Relaxed surfaces of Ti3GaC2 (P63/mmc)

Miller indices refer to the conventional cell with roughly a = 3.1 Å, c = 18.1 Å. A slab's termination, or an adsorbate's site, needn't be the most stable one. Unless it was free, the lattice is the bulk crystal's, which may come from another functional.

A (0001) slab with OH added as an adsorbate (C12Ga6HOTi18), relaxed in RPBE with the first 27 atoms held:
38
Lattice="0 5.3827 0 -4.6616 2.6914 0 0 0 30.9558" pbc="T T F"
Ga 0 0 6.122
Ga -1.554 2.691 6.122
Ga -3.108 5.383 6.122
Ti -1.554 0.897 8.345
Ti -3.108 3.588 8.345
Ti 0 3.588 8.345
C -3.108 1.794 9.425
C 0 1.794 9.425
C -1.554 4.486 9.425
Ti 0 0 10.727
Ti -1.554 2.691 10.727
Ti -3.108 5.383 10.727
C -1.554 0.897 12.03
C -3.108 3.588 12.03
C 0 3.588 12.03
Ti -3.108 1.794 13.101
Ti 0 1.794 13.101
Ti -1.554 4.486 13.101
Ga 0 0 15.354
Ga -1.554 2.691 15.354
Ga -3.108 5.383 15.354
Ti -3.108 1.794 17.608
Ti 0 1.794 17.608
Ti -1.554 4.486 17.608
C -1.554 0.897 18.679
C -3.108 3.588 18.679
C 0 3.588 18.679
Ti 0 0 19.981
Ti -1.554 2.691 19.96
Ti -3.108 5.383 19.98
C -3.104 1.796 21.295
C -0.004 1.796 21.295
C -1.554 4.482 21.295
Ti -1.555 0.961 22.346
Ti -3.052 3.558 22.345
Ti -0.055 3.556 22.346
O -1.554 2.691 23.669
H -1.555 2.693 24.636

A (0001) slab with OH added as an adsorbate (C12Ga6HOTi18), relaxed in RPBE with the first 27 atoms held:
38
Lattice="0 5.3827 0 -4.6616 2.6914 0 0 0 30.9558" pbc="T T F"
Ga 0 0 6.122
Ga -1.554 2.691 6.122
Ga -3.108 5.383 6.122
Ti -1.554 0.897 8.345
Ti -3.108 3.588 8.345
Ti 0 3.588 8.345
C -3.108 1.794 9.425
C 0 1.794 9.425
C -1.554 4.486 9.425
Ti 0 0 10.727
Ti -1.554 2.691 10.727
Ti -3.108 5.383 10.727
C -1.554 0.897 12.03
C -3.108 3.588 12.03
C 0 3.588 12.03
Ti -3.108 1.794 13.101
Ti 0 1.794 13.101
Ti -1.554 4.486 13.101
Ga 0 0 15.354
Ga -1.554 2.691 15.354
Ga -3.108 5.383 15.354
Ti -3.108 1.794 17.608
Ti 0 1.794 17.608
Ti -1.554 4.486 17.608
C -1.554 0.897 18.679
C -3.108 3.588 18.679
C 0 3.588 18.679
Ti -0.017 0.01 19.975
Ti -1.537 2.701 19.975
Ti -3.108 5.363 19.975
C -3.108 1.794 21.171
C -4.661 4.485 21.36
C -1.555 4.486 21.36
Ti -1.625 0.939 22.332
Ti -3.107 3.504 22.332
Ti -4.591 6.321 22.332
O -3.111 7.167 23.725
H -3.111 7.167 24.694
